Relaxed structures: Pm-3m SrTiO3(100) on Pca21 Bi2MoO6(100)

6 cells of SrTiO3(100) on 1 of Bi2MoO6(100), with [011] along [001]; the film is strained by −0.8% and −2.2% in the plane and +1.2% along its normal. The learned potential PET-MAD placed the film on the substrate, for up to three pairs of terminations. DFT then relaxed up to 6 Å on each side of the interface, with the rest of the substrate held and the rest of the film rigid, and the same atoms of each slab alone.

The interface (28 Bi, 14 Mo, 174 O, 30 Sr and 30 Ti atoms), relaxed in r2SCAN+rVV10:
276
Lattice="5.4732 0 0 0 16.1837 0 0 0 51.84" pbc="T T F"
O 1.624 3.781 6.721
O 3.43 8.178 6.828
O 3.705 16.052 6.919
O 3.981 12.137 7.1
O 3.804 5.355 7.431
O 0.824 13.597 7.402
Bi 5.026 7.144 7.561
Bi 5.065 1.064 7.964
Mo 2.658 4.096 8.033
O 0.509 10.443 7.988
Mo 5.419 12.181 8.052
Bi 2.803 9.565 8.336
Bi 2.826 14.689 8.25
O 3.338 2.436 8.429
O 1.557 4.737 9.268
O 1.487 16.095 9.252
O 4.358 8.046 9.381
O 1.954 12.257 9.361
O 1.628 8.136 9.473
O 4.222 16.116 9.57
O 4.722 12.564 9.681
O 4.208 4.489 9.918
O 0.53 2.418 10.287
Bi 2.562 1.271 10.648
O 3.418 10.359 10.573
Bi 0.109 9.263 10.785
Mo 0.1 4.115 10.917
Bi 2.722 6.794 10.915
Mo 2.841 12.104 10.86
Bi 5.439 14.885 11.03
O 3.192 13.905 11.238
O 0.62 5.869 11.332
O 2.038 3.732 12.002
O 1.507 11.815 11.986
O 1.528 0.029 12.145
O 4.361 8.111 12.167
O 4.282 0.02 12.285
O 1.613 8.12 12.274
O 4.769 3.781 12.473
O 4.203 11.854 12.57
O 0.512 13.889 13.231
O 3.339 5.826 13.3
Bi 0.076 6.828 13.507
Bi 2.755 14.916 13.489
Mo 2.839 4.055 13.555
Bi 0.018 1.268 13.716
Bi 2.813 9.356 13.698
Mo 0.102 12.129 13.65
O 0.602 10.358 13.905
O 3.249 2.294 13.975
O 1.467 4.33 14.636
O 2.032 12.403 14.733
O 4.35 8.064 14.932
O 1.545 16.163 14.921
O 1.613 8.064 15.011
O 4.282 16.163 15.022
O 4.769 12.403 15.21
O 4.203 4.33 15.307
O 0.512 2.294 15.968
O 3.339 10.358 16.038
Bi 2.755 1.268 16.226
Bi 0.076 9.356 16.245
Mo 2.839 12.129 16.292
Mo 0.102 4.055 16.387
Bi 2.813 6.828 16.435
Bi 0.018 14.916 16.453
O 0.602 5.826 16.642
O 3.249 13.889 16.712
O 1.467 11.854 17.373
O 2.032 3.781 17.47
O 1.545 0.02 17.658
O 1.613 8.12 17.748
O 4.35 8.12 17.669
O 4.282 0.02 17.759
O 4.769 3.781 17.947
O 4.203 11.854 18.044
O 0.512 13.889 18.705
O 3.339 5.826 18.775
Mo 2.839 4.055 19.029
Bi 0.076 6.828 18.982
Bi 2.755 14.916 18.963
Mo 0.102 12.129 19.125
Bi 0.018 1.268 19.191
Bi 2.813 9.356 19.172
O 3.249 2.294 19.449
O 0.602 10.358 19.379
O 1.467 4.33 20.11
O 2.032 12.403 20.207
O 1.529 16.141 20.385
O 1.636 8.015 20.497
O 4.346 7.964 20.504
O 4.28 16.18 20.545
O 4.756 12.457 20.662
O 4.222 4.335 20.775
O 0.599 2.245 21.335
O 3.308 10.288 21.268
Bi 2.703 1.384 21.65
Bi 0.126 9.348 21.747
Mo 2.87 12.015 21.731
Mo 0.078 3.998 21.895
Bi 0.054 15.069 21.95
Bi 2.859 6.975 22.004
O 0.601 5.665 22.316
O 3.27 13.713 22.458
O 1.605 11.562 22.859
O 2.031 3.597 22.976
O 1.644 0.018 23.06
O 4.459 11.335 23.137
O 1.681 8.404 23.199
O 4.668 3.385 23.298
O 4.377 8.247 23.329
O 4.375 0.093 23.518
O 0.708 13.636 24.087
Bi 2.725 14.894 24.408
Mo 2.746 3.99 24.55
O 3.721 5.417 24.502
Mo 5.368 12.104 24.459
Bi 3.068 9.342 24.649
Bi 0.019 1.32 24.927
Bi 0.315 7.074 25.149
O 3.228 2.426 25.394
O 0.769 10.864 25.365
O 1.292 4.541 25.458
O 2.554 7.498 25.53
O 3.965 12.567 25.45
O 1.017 15.729 25.527
O 4.939 8.729 26.392
O 4.733 0.723 26.931
O 4.985 6.205 27.112
O 4.811 3.412 27.435
Ti 3.316 7.34 27.355
Ti 0.748 10.169 27.418
O 2.108 14.147 27.4
Ti 0.754 15.376 27.352
Ti 3.325 1.985 27.464
Ti 0.668 4.596 27.463
Ti 3.507 12.741 27.491
O 4.826 14.121 27.512
O 2.052 0.704 27.646
O 2.108 8.851 27.6
O 4.696 11.308 27.626
O 1.995 11.496 27.587
O 2.067 3.363 27.721
O 2.173 6.037 27.675
O 3.683 7.507 29.294
O 0.538 9.967 29.345
Sr 3.428 15.466 29.315
O 3.643 1.931 29.362
Sr 0.688 1.974 29.359
Sr 3.441 4.672 29.381
O 0.538 4.791 29.374
Sr 0.741 7.373 29.358
Sr 3.398 10.1 29.413
Sr 0.698 12.802 29.361
O 3.433 12.848 29.394
O 0.601 15.548 29.372
O 1.978 3.268 31.24
O 2.194 0.561 31.308
Ti 3.456 1.984 31.343
Ti 0.685 4.704 31.334
O 2.197 5.969 31.257
Ti 3.467 7.409 31.328
O 1.967 8.646 31.293
Ti 0.678 10.088 31.33
O 2.146 11.348 31.291
O 4.902 11.572 31.332
O 1.937 14.046 31.325
Ti 0.686 15.498 31.315
O 4.936 0.793 31.414
O 4.702 3.483 31.381
O 4.932 6.192 31.389
O 4.683 8.883 31.428
Ti 3.436 12.811 31.352
O 4.671 14.276 31.361
Sr 0.7 2.018 33.298
O 3.437 2.018 33.298
O 0.7 4.715 33.298
Sr 3.437 4.715 33.298
Sr 0.7 7.413 33.298
O 3.437 7.413 33.298
O 0.7 10.11 33.298
Sr 3.437 10.11 33.298
Sr 0.7 12.807 33.298
O 3.437 12.807 33.298
O 0.7 15.505 33.298
Sr 3.437 15.505 33.298
O 2.068 0.669 35.272
O 4.805 0.669 35.272
Ti 3.437 2.018 35.272
O 2.068 3.367 35.272
O 4.805 3.367 35.272
Ti 0.7 4.715 35.272
O 2.068 6.064 35.272
O 4.805 6.064 35.272
Ti 3.437 7.413 35.272
O 2.068 8.761 35.272
O 4.805 8.761 35.272
Ti 0.7 10.11 35.272
O 2.068 11.459 35.272
O 4.805 11.459 35.272
Ti 3.437 12.807 35.272
O 2.068 14.156 35.272
O 4.805 14.156 35.272
Ti 0.7 15.505 35.272
Sr 0.7 2.018 37.246
O 3.437 2.018 37.246
O 0.7 4.715 37.246
Sr 3.437 4.715 37.246
Sr 0.7 7.413 37.246
O 3.437 7.413 37.246
O 0.7 10.11 37.246
Sr 3.437 10.11 37.246
Sr 0.7 12.807 37.246
O 3.437 12.807 37.246
O 0.7 15.505 37.246
Sr 3.437 15.505 37.246
O 2.068 0.669 39.219
O 4.805 0.669 39.219
Ti 3.437 2.018 39.219
O 2.068 3.367 39.219
O 4.805 3.367 39.219
Ti 0.7 4.715 39.219
O 2.068 6.064 39.219
O 4.805 6.064 39.219
Ti 3.437 7.413 39.219
O 2.068 8.761 39.219
O 4.805 8.761 39.219
Ti 0.7 10.11 39.219
O 2.068 11.459 39.219
O 4.805 11.459 39.219
Ti 3.437 12.807 39.219
O 2.068 14.156 39.219
O 4.805 14.156 39.219
Ti 0.7 15.505 39.219
Sr 0.704 2.021 41.138
Sr 3.441 4.718 41.138
Sr 0.704 7.415 41.138
Sr 3.441 10.112 41.138
Sr 0.704 12.81 41.138
Sr 3.441 15.507 41.138
O 3.436 2.016 41.173
O 0.7 4.713 41.173
O 3.436 7.411 41.173
O 0.7 10.108 41.173
O 3.436 12.805 41.173
O 0.7 15.503 41.173
O 2.069 0.667 43.156
O 4.804 0.666 43.156
Ti 3.443 2.02 43.198
O 2.067 3.363 43.156
O 4.806 3.365 43.156
Ti 0.706 4.717 43.198
O 2.069 6.062 43.156
O 4.804 6.061 43.156
Ti 3.443 7.414 43.198
O 2.067 8.758 43.156
O 4.806 8.759 43.156
Ti 0.706 10.112 43.198
O 2.069 11.457 43.156
O 4.804 11.455 43.156
Ti 3.443 12.809 43.198
O 2.067 14.153 43.156
O 4.806 14.154 43.156
Ti 0.706 15.506 43.198
Sr 0.708 2.021 44.935
Sr 3.444 4.718 44.935
Sr 0.708 7.416 44.935
Sr 3.444 10.113 44.935
Sr 0.708 12.81 44.935
Sr 3.444 15.508 44.935
O 3.435 2.015 45.122
O 0.698 4.713 45.122
O 3.435 7.41 45.122
O 0.698 10.107 45.122
O 3.435 12.804 45.122
O 0.698 15.502 45.122

The strained slab of Pm-3m SrTiO3(100) alone (90 O, 30 Sr and 30 Ti atoms), relaxed in r2SCAN+rVV10:
150
Lattice="5.4732 0 0 0 16.1837 0 0 0 32" pbc="T T F"
O 2.089 0.673 7.148
O 4.826 0.652 7.149
O 4.853 3.343 7.148
O 2.116 3.375 7.149
O 4.826 6.046 7.149
O 2.09 6.067 7.149
O 4.853 8.738 7.149
O 2.115 8.77 7.148
O 4.825 11.441 7.149
O 2.089 11.461 7.149
O 4.853 14.132 7.148
O 2.115 14.164 7.148
Ti 3.409 2.015 7.242
Ti 0.672 4.713 7.242
Ti 3.409 7.411 7.242
Ti 0.673 10.108 7.242
Ti 3.41 12.804 7.242
Ti 0.673 15.5 7.242
Sr 0.695 2.014 8.984
Sr 3.432 4.71 8.984
Sr 0.695 7.408 8.984
Sr 3.433 10.105 8.986
Sr 0.695 12.803 8.988
Sr 3.433 15.5 8.984
O 3.448 2.012 9.101
O 0.712 4.71 9.101
O 3.448 7.407 9.101
O 0.712 10.104 9.1
O 3.448 12.801 9.1
O 0.712 15.499 9.101
O 2.234 0.508 11.074
O 4.97 0.819 11.073
Ti 3.431 2.013 11.089
O 1.923 3.208 11.073
O 4.66 3.514 11.073
Ti 0.695 4.712 11.089
O 2.234 5.903 11.073
O 4.97 6.214 11.073
Ti 3.431 7.407 11.089
O 1.923 8.603 11.073
O 4.66 8.909 11.073
Ti 0.695 10.107 11.089
O 2.234 11.297 11.073
O 4.969 11.608 11.073
Ti 3.431 12.802 11.089
O 1.923 13.997 11.073
O 4.661 14.303 11.073
Ti 0.695 15.502 11.089
Sr 0.704 2.014 13.038
O 3.441 2.014 13.038
O 0.704 4.711 13.038
Sr 3.441 4.711 13.038
Sr 0.704 7.408 13.038
O 3.441 7.408 13.038
O 0.704 10.105 13.038
Sr 3.441 10.105 13.038
Sr 0.704 12.803 13.038
O 3.441 12.803 13.038
O 0.704 15.5 13.038
Sr 3.441 15.5 13.038
O 2.072 0.665 15.011
O 4.809 0.665 15.011
Ti 3.441 2.014 15.011
O 2.072 3.362 15.011
O 4.809 3.362 15.011
Ti 0.704 4.711 15.011
O 2.072 6.059 15.011
O 4.809 6.059 15.011
Ti 3.441 7.408 15.011
O 2.072 8.757 15.011
O 4.809 8.757 15.011
Ti 0.704 10.105 15.011
O 2.072 11.454 15.011
O 4.809 11.454 15.011
Ti 3.441 12.803 15.011
O 2.072 14.151 15.011
O 4.809 14.151 15.011
Ti 0.704 15.5 15.011
Sr 0.704 2.014 16.985
O 3.441 2.014 16.985
O 0.704 4.711 16.985
Sr 3.441 4.711 16.985
Sr 0.704 7.408 16.985
O 3.441 7.408 16.985
O 0.704 10.105 16.985
Sr 3.441 10.105 16.985
Sr 0.704 12.803 16.985
O 3.441 12.803 16.985
O 0.704 15.5 16.985
Sr 3.441 15.5 16.985
O 2.072 0.665 18.959
O 4.809 0.665 18.959
Ti 3.441 2.014 18.959
O 2.072 3.362 18.959
O 4.809 3.362 18.959
Ti 0.704 4.711 18.959
O 2.072 6.059 18.959
O 4.809 6.059 18.959
Ti 3.441 7.408 18.959
O 2.072 8.757 18.959
O 4.809 8.757 18.959
Ti 0.704 10.105 18.959
O 2.072 11.454 18.959
O 4.809 11.454 18.959
Ti 3.441 12.803 18.959
O 2.072 14.151 18.959
O 4.809 14.151 18.959
Ti 0.704 15.5 18.959
Sr 0.708 2.016 20.878
O 3.44 2.012 20.913
O 0.704 4.709 20.913
Sr 3.445 4.713 20.878
Sr 0.708 7.41 20.878
O 3.44 7.406 20.913
O 0.704 10.104 20.913
Sr 3.445 10.108 20.878
Sr 0.708 12.805 20.878
O 3.44 12.801 20.913
O 0.704 15.498 20.913
Sr 3.445 15.502 20.878
O 2.073 0.663 22.896
O 4.808 0.661 22.895
Ti 3.447 2.015 22.938
O 2.071 3.359 22.895
O 4.81 3.36 22.896
Ti 0.71 4.713 22.938
O 2.073 6.057 22.896
O 4.808 6.056 22.895
Ti 3.447 7.41 22.938
O 2.071 8.753 22.895
O 4.81 8.755 22.896
Ti 0.71 10.107 22.938
O 2.073 11.452 22.896
O 4.808 11.451 22.895
Ti 3.447 12.804 22.938
O 2.071 14.148 22.895
O 4.81 14.149 22.896
Ti 0.71 15.502 22.938
Sr 0.712 2.017 24.674
Sr 3.448 4.714 24.674
Sr 0.712 7.411 24.674
Sr 3.448 10.108 24.674
Sr 0.712 12.806 24.674
Sr 3.448 15.503 24.674
O 3.439 2.011 24.862
O 0.703 4.708 24.862
O 3.439 7.405 24.862
O 0.703 10.103 24.862
O 3.439 12.8 24.862
O 0.703 15.497 24.862

The interface (28 Bi, 14 Mo, 174 O, 30 Sr and 30 Ti atoms), relaxed in r2SCAN+rVV10:
276
Lattice="5.4732 0 0 0 16.1837 0 0 0 51.84" pbc="T T F"
O 1.388 3.936 6.54
O 3.586 8.004 6.622
O 0.902 16.088 6.653
O 3.848 11.896 7.003
O 0.733 13.335 6.957
O 3.807 5.182 7.234
Bi 5.079 6.893 7.449
Bi 2.241 14.816 7.52
Mo 2.512 4.048 7.82
Mo 5.298 12.094 7.907
Bi 0.128 1.257 8.111
Bi 2.868 9.384 8.115
O 0.443 10.417 8.083
O 2.944 2.338 8.157
O 1.526 4.748 9.14
O 4.346 7.994 9.201
O 1.915 12.646 9.158
O 1.549 16.076 9.222
O 1.623 8.059 9.321
O 4.31 16.15 9.277
O 4.697 12.695 9.483
O 4.221 4.329 9.698
O 0.606 2.365 10.199
O 3.387 10.49 10.194
Bi 2.805 1.182 10.539
Bi 0.122 9.237 10.578
Mo 2.813 12.214 10.608
Mo 0.114 4.093 10.736
Bi 2.712 6.739 10.778
Bi 5.445 14.879 10.807
O 3.238 13.934 11.15
O 0.563 5.871 11.153
O 1.498 11.825 11.725
O 2.051 3.772 11.814
O 1.563 0.031 11.977
O 4.346 8.113 11.98
O 4.282 0.02 12.099
O 1.613 8.12 12.088
O 4.769 3.781 12.288
O 4.203 11.854 12.384
O 0.512 13.889 13.045
O 3.339 5.826 13.115
Bi 0.076 6.828 13.322
Bi 2.755 14.916 13.304
Mo 2.839 4.055 13.37
Bi 0.018 1.268 13.531
Bi 2.813 9.356 13.513
Mo 0.102 12.129 13.465
O 0.602 10.358 13.72
O 3.249 2.294 13.789
O 1.467 4.33 14.45
O 2.032 12.403 14.547
O 4.35 8.064 14.747
O 1.545 16.163 14.735
O 1.613 8.064 14.825
O 4.282 16.163 14.837
O 4.769 12.403 15.025
O 4.203 4.33 15.122
O 0.512 2.294 15.783
O 3.339 10.358 15.852
Bi 2.755 1.268 16.041
Bi 0.076 9.356 16.059
Mo 2.839 12.129 16.107
Mo 0.102 4.055 16.202
Bi 2.813 6.828 16.25
Bi 0.018 14.916 16.268
O 0.602 5.826 16.457
O 3.249 13.889 16.526
O 1.467 11.854 17.188
O 2.032 3.781 17.284
O 1.545 0.02 17.473
O 4.35 8.12 17.484
O 4.282 0.02 17.574
O 1.613 8.12 17.562
O 4.769 3.781 17.762
O 4.203 11.854 17.859
O 0.512 13.889 18.52
O 3.339 5.826 18.589
Mo 2.839 4.055 18.844
Bi 0.076 6.828 18.797
Bi 2.755 14.916 18.778
Mo 0.102 12.129 18.939
Bi 0.018 1.268 19.005
Bi 2.813 9.356 18.987
O 0.602 10.358 19.194
O 3.249 2.294 19.264
O 1.467 4.33 19.925
O 2.032 12.403 20.021
O 1.561 0.027 20.202
O 4.377 8.125 20.198
O 4.334 0.01 20.365
O 1.661 8.106 20.384
O 4.211 4.292 20.512
O 4.803 12.42 20.488
O 0.572 2.336 21.388
O 3.378 10.398 21.373
Bi 2.633 1.3 21.567
Bi 5.428 9.404 21.586
Mo 2.881 12.196 21.568
Mo 0.062 4.126 21.669
O 0.595 5.897 21.747
Bi 2.796 6.815 21.69
Bi 5.455 14.89 21.663
O 3.289 14.028 21.778
O 1.612 12.202 22.722
O 4.42 8.026 22.933
O 1.956 4.008 22.951
O 1.581 16.135 22.975
O 4.66 4.15 23.161
O 4.401 12.14 23.168
O 4.401 15.848 23.269
O 1.812 7.682 23.368
Bi 2.765 14.736 24.031
Bi 0.111 6.702 24.1
O 3.628 2.336 24.611
Mo 2.497 3.708 24.608
O 0.8 10.67 24.732
Mo 5.028 11.848 24.796
Bi 5.146 0.881 25.194
O 1.023 3.166 25.442
O 3.003 5.221 25.384
O 0.105 13.441 25.478
O 0.399 8.224 25.564
Bi 2.526 8.72 25.628
O 3.584 11.146 25.601
O 3.249 16.14 25.589
O 2.168 7.197 27.243
O 4.725 1.467 27.251
O 1.722 9.772 27.34
Ti 3 0.225 27.504
Ti 0.224 8.297 27.53
Ti 0.306 13.761 27.55
O 1.662 15.158 27.545
O 1.912 1.696 27.615
Ti 0.44 3.054 27.607
O 4.411 4.138 27.559
Ti 3.167 5.603 27.564
O 4.747 6.754 27.571
O 4.363 9.49 27.63
Ti 3.098 11.187 27.614
O 1.865 12.476 27.616
O 1.676 4.444 27.745
O 4.467 14.99 27.692
O 4.617 12.278 27.784
Sr 0.362 0.25 29.409
O 3.188 0.285 29.494
O 0.323 2.872 29.475
Sr 3.134 2.933 29.482
O 3.139 5.715 29.473
O 0.532 8.287 29.466
Sr 3.101 8.338 29.493
Sr 0.408 11.02 29.472
O 3.049 10.968 29.513
O 0.474 13.744 29.537
Sr 3.12 13.768 29.474
Sr 0.387 5.642 29.561
O 1.888 4.155 31.419
O 4.653 9.803 31.432
O 4.371 12.503 31.435
Ti 0.403 13.74 31.444
Ti 3.138 0.234 31.454
O 1.623 1.457 31.459
O 4.362 1.736 31.504
Ti 0.392 2.912 31.496
O 4.627 4.415 31.458
Ti 3.133 5.644 31.484
O 1.646 6.841 31.507
O 4.388 7.112 31.457
Ti 0.408 8.349 31.476
O 1.914 9.53 31.508
Ti 3.123 11.047 31.481
O 1.635 12.229 31.497
O 1.929 14.942 31.484
O 4.655 15.22 31.47
Sr 0.404 0.239 33.436
O 3.141 0.239 33.436
O 0.404 2.937 33.436
Sr 3.141 2.937 33.436
Sr 0.404 5.634 33.436
O 3.141 5.634 33.436
O 0.404 8.331 33.436
Sr 3.141 8.331 33.436
Sr 0.404 11.029 33.436
O 3.141 11.029 33.436
O 0.404 13.726 33.436
Sr 3.141 13.726 33.436
Ti 3.141 0.239 35.41
O 1.772 1.588 35.41
O 4.509 1.588 35.41
Ti 0.404 2.937 35.41
O 1.772 4.285 35.41
O 4.509 4.285 35.41
Ti 3.141 5.634 35.41
O 1.772 6.983 35.41
O 4.509 6.983 35.41
Ti 0.404 8.331 35.41
O 1.772 9.68 35.41
O 4.509 9.68 35.41
Ti 3.141 11.029 35.41
O 1.772 12.377 35.41
O 4.509 12.377 35.41
Ti 0.404 13.726 35.41
O 1.772 15.075 35.41
O 4.509 15.075 35.41
Sr 0.404 0.239 37.384
O 3.141 0.239 37.384
O 0.404 2.937 37.384
Sr 3.141 2.937 37.384
Sr 0.404 5.634 37.384
O 3.141 5.634 37.384
O 0.404 8.331 37.384
Sr 3.141 8.331 37.384
Sr 0.404 11.029 37.384
O 3.141 11.029 37.384
O 0.404 13.726 37.384
Sr 3.141 13.726 37.384
Ti 3.141 0.239 39.358
O 1.772 1.588 39.358
O 4.509 1.588 39.358
Ti 0.404 2.937 39.358
O 1.772 4.285 39.358
O 4.509 4.285 39.358
Ti 3.141 5.634 39.358
O 1.772 6.983 39.358
O 4.509 6.983 39.358
Ti 0.404 8.331 39.358
O 1.772 9.68 39.358
O 4.509 9.68 39.358
Ti 3.141 11.029 39.358
O 1.772 12.377 39.358
O 4.509 12.377 39.358
Ti 0.404 13.726 39.358
O 1.772 15.075 39.358
O 4.509 15.075 39.358
Sr 0.408 0.242 41.276
O 3.14 0.238 41.312
O 0.403 2.935 41.312
Sr 3.145 2.939 41.276
Sr 0.408 5.636 41.276
O 3.14 5.632 41.312
O 0.403 8.329 41.312
Sr 3.145 8.334 41.276
Sr 0.408 11.031 41.276
O 3.14 11.027 41.312
O 0.403 13.724 41.312
Sr 3.145 13.728 41.276
Ti 3.147 0.241 43.336
O 1.771 1.585 43.294
O 4.509 1.586 43.295
Ti 0.41 2.938 43.336
O 1.773 4.283 43.295
O 4.508 4.282 43.294
Ti 3.147 5.636 43.336
O 1.771 6.979 43.294
O 4.509 6.981 43.295
Ti 0.41 8.333 43.336
O 1.773 9.678 43.295
O 4.508 9.677 43.294
Ti 3.147 11.03 43.336
O 1.771 12.374 43.294
O 4.509 12.375 43.295
Ti 0.41 13.728 43.336
O 1.773 15.072 43.295
O 4.508 15.071 43.294
Sr 0.411 0.242 45.073
Sr 3.148 2.94 45.073
Sr 0.411 5.637 45.073
Sr 3.148 8.334 45.073
Sr 0.411 11.032 45.073
Sr 3.148 13.729 45.073
O 3.139 0.237 45.261
O 0.402 2.934 45.261
O 3.139 5.631 45.261
O 0.402 8.329 45.261
O 3.139 11.026 45.261
O 0.402 13.723 45.261
